Relaxed structures from a DFT study of interstitial H near the interface of Si3N4 on the polar faces of Al0.25Ga0.75N

They can include metastable forms and reference structures, such as a clean host or a free molecule. Learned potentials proposed many of the starting structures, and made any amorphous part.

A periodic cell (Al20Ga55H22N146Si50, charge -1), relaxed in r2SCAN:
293
Lattice="11.4786 0 0 -0.4415 11.4701 0 -0.3003 -0.2072 23.7841" pbc="T T T"
H 7.251 10.328 0.004
N 10.197 1.201 0.46
N 0.043 6.63 0.53
N 9.173 4.408 0.668
N 6.986 1.981 0.759
N 3.831 2.713 0.829
N 0.75 3.52 0.828
N 6.089 5.025 0.759
N 2.125 8.897 0.821
N 10.562 9.681 0.798
N 4.302 11.08 0.769
N 1.638 0.414 0.916
N 3.103 5.803 0.92
N 8.3 7.37 0.901
N 5.238 8.041 0.892
N 7.463 10.425 0.986
Ga 8.734 2.5 1.234
Al 0.409 1.675 1.341
Ga 10.138 7.858 1.316
Al 9.247 10.967 1.295
Ga 6.534 0.282 1.417
Ga 3.355 0.892 1.436
Ga 5.688 3.187 1.396
Ga 10.95 4.868 1.39
Ga 7.834 5.572 1.436
Al 4.761 6.268 1.441
Ga 1.796 7.048 1.362
Al 0.84 10.188 1.395
Ga 2.58 4.099 1.45
Ga 6.982 8.633 1.523
Ga 3.898 9.331 1.488
N 0.367 1.754 3.25
N 8.784 2.522 3.232
N 9.226 10.941 3.206
N 5.662 3.319 3.35
N 10.964 4.84 3.294
N 10.103 7.839 3.268
N 0.863 10.076 3.301
N 6.522 0.21 3.355
N 3.487 0.952 3.377
N 2.578 4.058 3.393
N 7.822 5.546 3.351
N 4.824 6.326 3.357
N 1.743 7.113 3.351
N 6.942 8.613 3.425
N 3.893 9.322 3.408
Ga 1.682 0.439 3.925
Ga 10.099 1.252 3.914
Ga 6.997 2.011 3.936
Ga 9.2 4.29 3.947
Al 3.043 5.829 3.924
Ga 10.547 9.65 3.91
Ga 3.902 2.752 3.988
Ga 0.807 3.516 3.959
Al 6.088 5.056 3.971
Ga -0.027 6.604 3.97
Ga 8.328 7.343 3.959
Al 5.212 8.078 4.003
Al 2.133 8.858 3.992
Ga 7.451 10.435 3.952
Ga 4.345 11.144 4.036
N 10.102 1.258 5.847
N 3.003 5.842 5.841
N 10.529 9.65 5.848
N 1.69 0.451 5.891
N 6.989 1.953 5.899
N 3.896 2.745 5.926
N 0.781 3.543 5.908
N 9.252 4.31 5.89
N 6.109 5.041 5.853
N -0.015 6.543 5.904
N 8.329 7.36 5.88
N 5.18 8.128 5.874
N 2.155 8.854 5.891
N 7.418 10.456 5.888
N 4.372 11.127 5.983
Al 6.558 0.202 6.55
Ga 8.764 2.508 6.51
Ga 5.673 3.257 6.538
Ga 2.572 4.05 6.522
Al 10.986 4.8 6.515
Ga 7.875 5.572 6.51
Ga 4.777 6.321 6.518
Al 1.722 7.093 6.487
Ga 10.119 7.857 6.49
Ga 6.973 8.645 6.491
Al 3.885 9.363 6.526
Ga 9.211 10.944 6.492
Ga 3.451 0.955 6.57
Ga 0.385 1.738 6.553
Ga 0.806 10.136 6.574
N 6.559 0.192 8.448
N 8.751 2.535 8.447
N 11 4.774 8.41
N 7.828 5.579 8.438
N 1.739 7.09 8.374
N 10.149 7.834 8.387
N 6.91 8.613 8.41
N 3.903 9.327 8.414
N 9.225 11.033 8.388
N 3.419 0.989 8.527
N 0.434 1.712 8.521
N 5.633 3.28 8.492
N 2.619 4.006 8.48
N 4.826 6.31 8.473
N 0.789 10.175 8.54
Ga 9.192 4.337 9.028
Al 6.117 5.037 9.048
Ga -0.027 6.589 9.009
Ga 8.347 7.43 9.041
Al 5.215 8.091 9.021
Ga 10.094 1.274 9.088
Ga 6.988 1.98 9.089
Al 3.899 2.749 9.099
Ga 0.849 3.516 9.129
Ga 3.026 5.815 9.088
Ga 2.121 8.866 9.114
Ga 7.531 10.351 9.118
Ga 4.328 11.127 9.065
Al 1.701 0.433 9.169
Ga 10.4 9.66 9.208
H 8.862 9.213 9.809
N 6.117 4.996 10.945
N -0.024 6.651 10.942
N 5.215 8.089 10.913
N 10.068 1.294 11.044
N 3.897 2.767 11
N 9.193 4.303 10.956
N 2.961 5.845 11.038
N 8.329 7.326 10.963
N 4.253 11.053 11.011
N 1.692 0.466 11.097
N 7.034 1.987 11.067
N 0.815 3.501 11.13
N 2.182 8.809 11.086
N 7.396 10.444 11.101
N 10.607 9.78 11.307
Ga 10.96 4.875 11.517
Ga 4.782 6.278 11.55
Ga 6.447 0.18 11.603
Al 0.347 1.707 11.646
Al 8.787 2.57 11.577
Ga 5.664 3.23 11.62
Ga 7.849 5.594 11.598
Ga 10.085 7.923 11.603
Ga 6.998 8.6 11.56
Al 3.93 9.267 11.597
Ga 3.472 0.973 11.705
Al 1.662 7.079 11.67
Ga 2.599 4.061 11.776
Ga 9.137 11.013 11.753
Ga 0.954 10.129 11.888
H 0.224 1.526 13.228
H 3.734 1.142 13.29
N 6.072 0.015 13.438
N 8.941 2.936 13.391
N 10.791 5.194 13.453
N 8.058 5.75 13.523
N 5 6.11 13.453
N 9.983 7.798 13.504
N 6.978 8.275 13.457
N 1.391 7.153 13.551
N 4.061 8.688 13.559
N 5.569 3.147 13.729
N 2.949 4.272 13.657
N 9.007 0.006 13.824
N 1.603 9.836 13.838
H 6.543 3.397 13.94
H -0.017 4.526 13.861
Si 9.146 4.555 13.939
H 4.263 9.626 13.944
Si 8.388 7.399 14.006
Si 5.488 7.616 14.04
Si -0.217 6.835 14.113
Si 4.552 4.656 14.206
H 0.442 2.648 14.292
Si 2.388 8.341 14.317
H 9.305 10.97 14.362
Si 5.587 1.351 14.45
Si 6.942 11.193 14.489
Si 8.829 1.718 14.573
N 0.552 3.38 15.008
Si 2.171 3.895 15.117
Si 0.902 10.6 15.118
N 7.245 1.394 15.156
N 1.521 0.804 15.383
N 10.674 10.64 15.537
N 9.206 4.312 15.609
N 3.368 2.736 15.712
N 8.46 7.853 15.718
N 4.649 0.464 15.785
N 10.09 1.832 15.779
N 5.685 7.651 15.757
N 6.58 10.178 15.791
N 4.705 4.836 15.943
N -0.384 6.788 15.872
Si 10.618 3.451 16.03
N 2.805 8.04 16.014
Si -0.105 0.803 16.134
Si 3.018 1.176 16.148
H 9.048 5.112 16.207
N 1.947 5.249 16.247
Si 7.032 8.588 16.29
Si 9.803 7.582 16.746
Si 4.37 7.926 16.749
Si 4.537 3.346 16.838
N 1.286 10.024 16.765
Si 5.261 10.862 16.778
H 6.419 2.065 16.919
Si 3.441 5.394 17.05
Si 0.498 5.749 17.003
Si -0.366 10.196 17.156
N 4.244 9.571 17.394
N 11.075 4.205 17.472
Si 2.509 9.159 17.455
N 5.699 2.37 17.582
H 6.81 6.044 17.69
N 2.586 1.353 17.795
N 10.299 8.913 17.796
N -0.149 0.313 17.865
N 9.398 6.432 17.943
N 6.853 0.121 18.033
N 4.054 6.698 17.955
N 7.081 8.766 18.007
N 3.492 4.006 18.055
H 2.019 0.621 18.195
N 0.607 6.742 18.445
H 8.754 2.135 18.48
Si 7.927 5.99 18.645
Si 7.369 10.357 18.733
Si 2.665 2.735 18.791
Si 10.06 3.884 18.905
Si 5.918 1.278 19.006
N 9.637 2.203 18.981
N 8.352 4.425 19.193
Si 10.567 6.509 19.224
N 2.107 8.844 19.194
Si 10.358 0.682 19.276
N 8.975 10.667 19.363
Si 10.109 9.293 19.496
Si 6.499 8.124 19.569
Si 4.272 6.275 19.673
N 4.975 -0.06 19.807
N 1.289 3.026 19.819
Si 1.604 7.264 19.796
N 10.924 4.976 19.933
N 3.801 2.308 19.983
N 5.423 4.902 20.016
N 2.563 5.857 20.132
N 7.497 6.861 20.099
N 4.892 7.921 20.127
N 6.395 2.476 20.23
N 9.902 7.768 20.172
N 6.635 9.753 20.171
Si 7.107 4.044 20.291
N 2.139 0.316 20.364
Si 1.716 10.061 20.435
Si 1.12 4.652 20.466
N -0.03 9.886 20.455
Si 3.771 0.745 20.647
Si 4.89 3.371 20.609
Si 4.78 9.738 20.654
Si 1.124 1.595 20.905
N 10.985 0.934 20.995
H -0.389 10.702 20.967
Si 8.694 7.372 21.319
N 0.706 7.368 21.416
H 0.165 8.232 21.374
N 3.137 9.876 21.529
Si 7.26 10.095 21.767
N 8.364 0.285 22.007
N 7.346 4.321 22.029
N 0.772 4.828 22.179
N 9.545 6.029 22.211
N 8.207 8.748 22.168
N 4.071 0.943 22.325
N 4.505 3.648 22.265
N 5.529 10.15 22.257
H 7.561 0.827 22.351
Si 9.804 1.257 22.371
N 1.667 2.297 22.389
N 10.107 3.037 22.368
H 5.471 6.139 22.387
Si -0.163 6.241 22.499
Si 8.956 4.405 22.681
Si 5.763 4.75 22.793
Si 4.047 10.829 22.808
Si 3.421 2.412 22.895
Si 0.369 3.35 22.892
H 1.904 8.67 23.584
H 10.21 9.45 23.558
H 7.942 7.318 23.674
H 4.961 7.891 23.656

A periodic cell (Al20Ga55H22N146Si50, charge -1), relaxed in r2SCAN:
293
Lattice="11.4786 0 0 -0.4415 11.4701 0 -0.3003 -0.2072 23.7841" pbc="T T T"
H 7.272 10.346 0
N 10.191 1.193 0.463
N 0.034 6.623 0.524
N 9.164 4.397 0.659
N 6.982 1.971 0.764
N 3.824 2.706 0.823
N 0.745 3.51 0.821
N 6.079 5.017 0.751
N 2.116 8.894 0.818
N 10.554 9.674 0.803
N 4.297 11.075 0.767
N 1.629 0.406 0.921
N 3.096 5.794 0.908
N 8.291 7.363 0.897
N 5.226 8.036 0.882
N 7.463 10.425 0.987
Ga 8.732 2.486 1.236
Al 0.4 1.667 1.343
Ga 1.792 7.042 1.348
Ga 10.13 7.85 1.315
Al 9.245 10.96 1.308
Ga 6.528 0.273 1.422
Ga 3.348 0.885 1.431
Ga 5.681 3.178 1.387
Ga 2.573 4.092 1.443
Ga 10.942 4.856 1.376
Ga 7.825 5.559 1.42
Al 4.753 6.262 1.431
Al 0.83 10.18 1.402
Ga 6.969 8.633 1.507
Ga 3.889 9.326 1.484
N 8.783 2.495 3.239
N 9.224 10.921 3.223
N 0.353 1.736 3.254
N 5.652 3.303 3.34
N 10.956 4.816 3.278
N 7.809 5.518 3.332
N 4.815 6.319 3.349
N 1.742 7.105 3.335
N 10.092 7.822 3.27
N 0.848 10.063 3.309
N 6.52 0.194 3.364
N 3.48 0.94 3.373
N 2.569 4.048 3.386
N 6.924 8.613 3.409
N 3.883 9.314 3.406
Ga 1.674 0.428 3.926
Ga 10.095 1.224 3.943
Ga 6.99 2 3.932
Ga 9.194 4.27 3.936
Al 3.036 5.819 3.917
Ga -0.022 6.576 3.938
Ga 8.293 7.322 3.916
Ga 10.539 9.63 3.934
Ga 3.892 2.74 3.981
Ga 0.8 3.497 3.954
Al 6.073 5.04 3.956
Al 5.203 8.071 4
Al 2.124 8.847 3.991
Ga 7.452 10.421 3.967
Ga 4.337 11.133 4.035
N 6.084 5.02 5.834
N 2.995 5.832 5.836
N 8.267 7.323 5.823
N 1.684 0.436 5.888
N 10.099 1.203 5.889
N 6.982 1.94 5.896
N 3.885 2.734 5.918
N 0.777 3.514 5.902
N 9.246 4.281 5.88
N -0.002 6.499 5.859
N 5.174 8.122 5.878
N 2.148 8.843 5.89
N 10.523 9.596 5.893
N 7.428 10.441 5.916
N 4.366 11.117 5.983
Ga 10.076 7.76 6.376
Al 6.551 0.193 6.54
Ga 8.761 2.478 6.513
Ga 5.659 3.241 6.529
Ga 2.563 4.039 6.519
Al 10.983 4.769 6.508
Ga 7.853 5.531 6.479
Ga 4.768 6.31 6.509
Al 1.71 7.083 6.474
Ga 6.969 8.63 6.489
Al 3.876 9.354 6.529
Ga 3.444 0.949 6.568
Ga 0.384 1.717 6.569
Ga 0.81 10.128 6.595
Ga 9.223 10.89 6.584
N 9.944 7.345 8.195
N 6.547 0.196 8.442
N 8.745 2.507 8.446
N 11.01 4.689 8.401
N 7.75 5.467 8.406
N 1.704 7.1 8.365
N 6.944 8.621 8.433
N 3.908 9.324 8.417
N 3.449 1.02 8.527
N 0.433 1.686 8.539
N 5.617 3.262 8.483
N 2.616 4.011 8.48
N 4.816 6.316 8.468
N 0.899 10.259 8.54
N 9.227 10.967 8.515
H 10.171 8.254 8.708
Ga 9.189 4.308 9.013
Al 6.067 5.003 9.048
Ga -0.027 6.491 9.011
Ga 8.215 7.257 8.996
Al 5.214 8.098 9.023
Ga 10.085 1.264 9.126
Ga 6.98 1.988 9.089
Al 3.902 2.765 9.102
Ga 0.854 3.486 9.141
Ga 3.009 5.828 9.082
Ga 2.113 8.875 9.134
Ga 7.479 10.403 9.104
Ga 4.316 11.129 9.062
Al 1.757 0.481 9.189
Ga 10.617 9.813 9.488
N 9.188 4.345 10.942
N 6.124 5.022 10.94
N -0.01 6.649 10.925
N 8.334 7.398 10.895
N 5.214 8.111 10.91
N 3.914 2.803 11.006
N 2.964 5.873 11.032
N 4.275 11.069 11.011
N 1.741 0.521 11.127
N 10.068 1.364 11.069
N 7.038 2 11.064
N 0.824 3.518 11.139
N 2.172 8.85 11.108
N 7.465 10.443 11.071
Ga 10.962 4.894 11.521
Ga 4.784 6.296 11.548
Ga 10.129 8.047 11.476
Ga 6.483 0.177 11.587
Al 8.78 2.62 11.58
Ga 5.682 3.26 11.633
Ga 7.864 5.652 11.578
Ga 6.998 8.624 11.552
Al 3.93 9.284 11.605
N 10.614 9.989 11.556
Ga 3.521 1.014 11.696
Al 0.358 1.736 11.67
Al 1.659 7.106 11.666
Ga 2.598 4.09 11.776
Ga 9.129 11.129 11.883
Ga 0.991 10.204 11.988
H 0.229 1.568 13.25
H 3.885 1.205 13.315
N 6.087 0.008 13.416
N 8.913 2.972 13.396
N 10.786 5.215 13.45
N 4.998 6.129 13.45
N 9.987 7.819 13.429
N 6.979 8.299 13.44
N 8.059 5.79 13.498
N 1.391 7.184 13.544
N 4.068 8.701 13.561
N 5.567 3.178 13.712
N 2.945 4.29 13.655
N 8.989 0.055 13.861
H -0.024 4.55 13.867
Si 9.136 4.592 13.932
N 1.649 9.869 13.877
H 6.537 3.412 13.951
Si 8.407 7.441 13.971
Si 5.496 7.632 14.034
H 4.269 9.637 13.95
Si -0.229 6.87 14.081
Si 4.551 4.674 14.2
H 0.428 2.67 14.282
Si 2.399 8.352 14.325
Si 5.518 1.349 14.395
H 9.294 11.018 14.388
Si 6.924 11.229 14.507
Si 8.787 1.766 14.592
N 0.542 3.398 15.005
N 7.194 1.425 15.147
Si 2.164 3.909 15.112
Si 0.9 10.617 15.136
N 1.504 0.823 15.385
N 10.667 10.654 15.542
N 9.194 4.343 15.602
N 3.361 2.743 15.701
N 8.47 7.889 15.691
N 4.623 0.455 15.768
N 10.067 1.857 15.784
N 5.69 7.664 15.752
N 6.569 10.194 15.79
N 4.701 4.844 15.938
N -0.389 6.814 15.851
Si 10.606 3.474 16.021
N 2.806 8.046 16.018
Si -0.125 0.822 16.132
Si 3.006 1.184 16.145
H 9.044 5.139 16.207
N 1.944 5.263 16.243
Si 7.035 8.605 16.278
Si 9.801 7.603 16.731
Si 4.374 7.933 16.749
Si 4.531 3.351 16.828
N 1.281 10.04 16.778
Si 5.246 10.871 16.772
H 6.392 2.053 16.895
Si 3.437 5.402 17.046
Si 0.491 5.771 16.986
Si -0.373 10.213 17.162
N 4.241 9.576 17.397
N 11.065 4.225 17.463
Si 2.506 9.165 17.455
N 5.684 2.365 17.57
H 6.803 6.052 17.676
N 2.581 1.361 17.792
N 10.293 8.926 17.794
N -0.161 0.331 17.864
N 9.39 6.449 17.926
N 6.847 0.127 18.027
N 3.486 4.011 18.048
N 4.056 6.703 17.951
N 7.082 8.773 17.998
H 2.013 0.628 18.191
N 0.599 6.755 18.433
H 8.746 2.147 18.482
Si 7.921 6 18.63
Si 7.364 10.364 18.727
Si 2.659 2.743 18.787
Si 10.054 3.895 18.897
Si 5.913 1.283 18.996
N 9.629 2.215 18.983
N 8.345 4.437 19.181
Si 10.559 6.52 19.21
N 2.104 8.846 19.193
Si 10.347 0.692 19.276
N 8.967 10.676 19.362
Si 10.101 9.3 19.494
Si 6.494 8.13 19.559
Si 4.266 6.281 19.669
N 4.97 -0.054 19.802
N 1.278 3.03 19.812
Si 1.596 7.268 19.789
N 10.917 4.987 19.924
N 3.788 2.313 19.984
N 5.415 4.908 20.012
N 2.555 5.86 20.123
N 7.49 6.865 20.088
N 4.888 7.926 20.122
N 6.387 2.484 20.217
N 9.893 7.773 20.165
N 6.629 9.757 20.164
Si 7.099 4.053 20.279
N 2.133 0.318 20.359
Si 1.711 10.063 20.432
Si 1.111 4.656 20.459
N -0.036 9.889 20.452
Si 3.765 0.748 20.642
Si 4.883 3.374 20.603
Si 4.774 9.741 20.648
Si 1.118 1.597 20.897
N 10.979 0.935 20.992
H -0.393 10.707 20.963
Si 8.685 7.372 21.311
N 0.697 7.367 21.411
H 0.156 8.232 21.371
N 3.131 9.877 21.526
Si 7.252 10.094 21.761
N 8.358 0.283 22.006
N 7.339 4.322 22.019
N 0.763 4.826 22.172
N 9.536 6.027 22.204
N 8.197 8.746 22.163
N 4.066 0.941 22.321
N 4.499 3.647 22.259
N 5.524 10.15 22.252
H 7.557 0.822 22.357
Si 9.799 1.253 22.369
N 1.662 2.295 22.382
N 10.101 3.033 22.364
H 5.467 6.14 22.384
Si -0.173 6.239 22.491
Si 8.949 4.399 22.673
Si 5.755 4.748 22.785
Si 4.042 10.828 22.803
Si 3.415 2.411 22.888
Si 0.363 3.345 22.885
H 4.943 7.886 23.645
H 1.893 8.677 23.581
H 10.201 9.448 23.563
H 7.938 7.312 23.67

A periodic cell (Al20Ga55H22N146Si50, net moment 1 μB), relaxed in r2SCAN:
293
Lattice="11.4786 0 0 -0.4415 11.4701 0 -0.3003 -0.2072 23.7841" pbc="T T T"
H 7.257 10.317 0.011
N 10.195 1.204 0.467
N 0.041 6.632 0.533
N 9.171 4.41 0.675
N 6.987 1.984 0.776
N 3.83 2.718 0.831
N 0.749 3.523 0.833
N 6.088 5.029 0.764
N 2.125 8.901 0.826
N 10.56 9.684 0.806
N 4.302 11.084 0.771
N 1.634 0.42 0.933
N 3.101 5.806 0.933
N 8.3 7.372 0.91
N 5.244 8.043 0.899
N 7.463 10.424 0.994
Ga 8.739 2.5 1.236
Al 0.403 1.68 1.348
Ga 10.137 7.859 1.318
Al 9.245 10.971 1.298
Ga 6.534 0.282 1.418
Ga 3.356 0.897 1.432
Ga 5.686 3.191 1.393
Ga 10.949 4.872 1.391
Ga 7.833 5.574 1.441
Al 4.761 6.271 1.444
Ga 1.792 7.051 1.361
Al 0.838 10.191 1.397
Ga 2.577 4.101 1.452
Ga 6.985 8.634 1.535
Ga 3.903 9.333 1.48
N 8.787 2.518 3.245
N 9.221 10.944 3.215
N 0.356 1.755 3.264
N 10.961 4.842 3.3
N 10.101 7.844 3.277
N 0.859 10.078 3.307
N 6.525 0.21 3.364
N 3.487 0.957 3.379
N 5.659 3.324 3.352
N 2.573 4.06 3.4
N 7.822 5.55 3.364
N 4.821 6.332 3.366
N 1.735 7.114 3.357
N 6.948 8.615 3.443
N 3.902 9.324 3.404
Ga 1.681 0.443 3.915
Ga 10.095 1.244 3.933
Ga 6.995 2.017 3.926
Ga 9.199 4.288 3.945
Al 3.038 5.833 3.922
Ga 10.541 9.654 3.907
Ga 3.899 2.756 3.983
Ga 0.802 3.518 3.96
Al 6.084 5.06 3.969
Ga -0.035 6.607 3.971
Ga 8.333 7.346 3.971
Al 5.216 8.081 4.006
Al 2.141 8.86 3.973
Ga 7.453 10.438 3.96
Ga 4.342 11.146 4.026
N 2.991 5.851 5.849
N 1.69 0.454 5.89
N 10.093 1.233 5.888
N 6.984 1.961 5.897
N 3.891 2.753 5.926
N 0.774 3.539 5.916
N 9.247 4.299 5.896
N 6.103 5.046 5.855
N -0.038 6.534 5.913
N 8.338 7.362 5.908
N 5.196 8.132 5.887
N 2.194 8.861 5.865
N 10.515 9.668 5.851
N 7.417 10.46 5.914
N 4.37 11.135 5.979
Al 6.545 0.218 6.526
Ga 8.758 2.502 6.508
Ga 5.666 3.262 6.529
Ga 2.566 4.056 6.519
Al 10.978 4.794 6.514
Ga 7.872 5.56 6.492
Ga 4.769 6.324 6.513
Al 1.707 7.112 6.487
Ga 10.122 7.878 6.523
Ga 6.98 8.645 6.499
Al 3.902 9.371 6.516
Ga 0.827 10.132 6.543
Ga 9.204 10.923 6.534
Ga 3.449 0.964 6.559
Ga 0.383 1.734 6.555
H 0.432 8.367 7.347
N 6.536 0.218 8.432
N 10.99 4.792 8.413
N 7.824 5.553 8.429
N 1.737 7.087 8.397
N 6.941 8.629 8.444
N 3.921 9.332 8.409
N 3.424 1.005 8.524
N 0.416 1.705 8.528
N 8.757 2.504 8.452
N 5.631 3.286 8.489
N 2.611 4.005 8.482
N 4.83 6.317 8.474
N 10.089 7.907 8.487
N 0.851 10.211 8.543
N 9.212 10.917 8.489
Ga 9.198 4.313 9.027
Al 6.107 5.032 9.048
Ga -0.043 6.598 9.035
Ga 8.299 7.357 9.018
Al 5.219 8.093 9.027
Ga 10.087 1.238 9.108
Ga 6.98 2 9.09
Al 3.9 2.758 9.101
Ga 0.84 3.521 9.131
Ga 3.033 5.804 9.096
Ga 2.159 8.864 9.124
Ga 7.427 10.41 9.081
Ga 4.309 11.137 9.063
Al 1.721 0.47 9.177
Ga 10.556 9.7 9.197
N 6.128 5.003 10.942
N 8.339 7.382 10.926
N 5.209 8.09 10.915
N 3.902 2.767 11.002
N 9.193 4.315 10.95
N 2.966 5.842 11.041
N -0.018 6.643 10.954
N 7.43 10.413 11.043
N 4.262 11.052 11.005
N 1.688 0.462 11.103
N 10.067 1.298 11.053
N 7.038 1.983 11.062
N 0.817 3.498 11.133
N 2.18 8.809 11.087
N 10.556 9.758 11.214
Ga 10.965 4.867 11.53
Ga 6.465 0.169 11.588
Al 8.785 2.581 11.578
Ga 5.669 3.232 11.63
Ga 7.859 5.621 11.584
Ga 4.785 6.275 11.558
Ga 10.095 7.903 11.603
Ga 6.981 8.6 11.564
Al 3.929 9.271 11.611
Ga 3.479 0.973 11.713
Al 0.349 1.711 11.658
Al 1.67 7.071 11.678
Ga 2.603 4.058 11.785
Ga 9.128 11.029 11.759
Ga 0.943 10.121 11.872
H 0.219 1.513 13.235
H 3.737 1.132 13.292
N 6.092 0.007 13.419
N 8.939 2.948 13.385
N 10.79 5.203 13.455
N 8.071 5.773 13.499
N 5.005 6.113 13.454
N 1.392 7.153 13.549
N 9.989 7.82 13.496
N 6.976 8.286 13.451
N 4.056 8.696 13.558
N 5.574 3.146 13.724
N 2.95 4.278 13.657
N 9.019 -0.001 13.802
N 1.572 9.834 13.816
H 6.546 3.395 13.942
H -0.02 4.537 13.874
Si 9.144 4.568 13.936
Si 8.392 7.418 14.007
Si 5.486 7.622 14.044
H 4.259 9.63 13.954
Si -0.217 6.844 14.117
Si 4.553 4.659 14.211
H 0.44 2.653 14.294
Si 2.38 8.346 14.317
Si 5.597 1.343 14.442
H 9.318 10.974 14.354
Si 6.954 11.185 14.483
Si 8.834 1.724 14.565
N 0.548 3.391 15.003
N 7.254 1.387 15.141
Si 2.17 3.901 15.12
Si 0.892 10.607 15.109
N 1.521 0.809 15.375
N 10.666 10.65 15.531
N 9.197 4.322 15.604
N 3.367 2.741 15.707
N 8.461 7.86 15.714
N 4.654 0.465 15.768
N 10.09 1.839 15.768
N 5.685 7.658 15.756
N 6.585 10.18 15.788
N 4.707 4.839 15.943
N -0.386 6.795 15.869
Si 10.612 3.46 16.027
N 2.803 8.049 16.007
Si -0.105 0.811 16.135
Si 3.019 1.18 16.142
H 9.038 5.116 16.21
N 1.947 5.256 16.245
Si 7.032 8.591 16.296
Si 9.802 7.588 16.749
Si 4.367 7.932 16.749
Si 4.536 3.348 16.837
N 1.28 10.026 16.75
Si 5.265 10.867 16.777
H 6.422 2.07 16.922
Si 0.497 5.754 17.005
Si 3.44 5.398 17.052
Si -0.371 10.202 17.152
N 4.241 9.579 17.386
N 11.07 4.212 17.468
Si 2.505 9.168 17.452
N 5.695 2.37 17.579
H 6.808 6.048 17.691
N 2.591 1.354 17.79
N 10.296 8.919 17.794
N -0.149 0.319 17.861
N 9.395 6.437 17.941
N 6.851 0.124 18.03
N 4.051 6.705 17.952
N 7.08 8.77 18.008
N 3.49 4.008 18.053
H 2.032 0.618 18.194
N 0.603 6.749 18.442
H 8.745 2.14 18.495
Si 7.924 5.994 18.648
Si 7.369 10.363 18.735
Si 2.666 2.737 18.791
Si 10.058 3.888 18.907
Si 5.915 1.281 19.008
N 9.638 2.208 18.978
N 8.351 4.431 19.195
Si 10.564 6.514 19.225
N 2.104 8.851 19.189
Si 10.357 0.687 19.276
N 8.975 10.674 19.361
Si 10.107 9.299 19.497
Si 6.498 8.128 19.572
Si 4.27 6.281 19.674
N 4.975 -0.057 19.808
N 1.29 3.03 19.819
Si 1.602 7.27 19.794
N 10.925 4.98 19.932
N 3.802 2.31 19.982
N 5.421 4.908 20.017
N 2.561 5.862 20.128
N 7.495 6.865 20.101
N 4.89 7.927 20.125
N 6.394 2.481 20.23
N 9.898 7.773 20.171
N 6.636 9.758 20.173
Si 7.106 4.049 20.293
N 2.138 0.322 20.363
Si 1.714 10.067 20.434
Si 1.121 4.656 20.467
N -0.031 9.891 20.453
Si 3.77 0.748 20.648
Si 4.889 3.376 20.61
Si 4.778 9.741 20.656
Si 1.123 1.6 20.906
N 10.983 0.939 20.995
H -0.391 10.706 20.968
Si 8.692 7.377 21.322
N 0.703 7.372 21.415
H 0.162 8.236 21.374
N 3.135 9.881 21.529
Si 7.258 10.099 21.771
N 8.363 0.289 22.01
N 7.344 4.325 22.032
N 0.772 4.832 22.181
N 9.544 6.033 22.214
N 8.205 8.752 22.174
H 7.558 0.835 22.34
N 4.069 0.947 22.327
N 4.504 3.652 22.267
N 5.528 10.153 22.26
Si 9.803 1.261 22.37
N 1.664 2.3 22.391
N 10.105 3.041 22.374
H 5.469 6.145 22.392
Si -0.165 6.245 22.498
Si 8.954 4.409 22.685
Si 5.761 4.755 22.795
Si 4.046 10.833 22.807
Si 3.419 2.417 22.894
Si 0.367 3.353 22.894
H 1.901 8.673 23.588
H 10.205 9.452 23.566
H 7.939 7.322 23.683
H 4.976 7.89 23.663
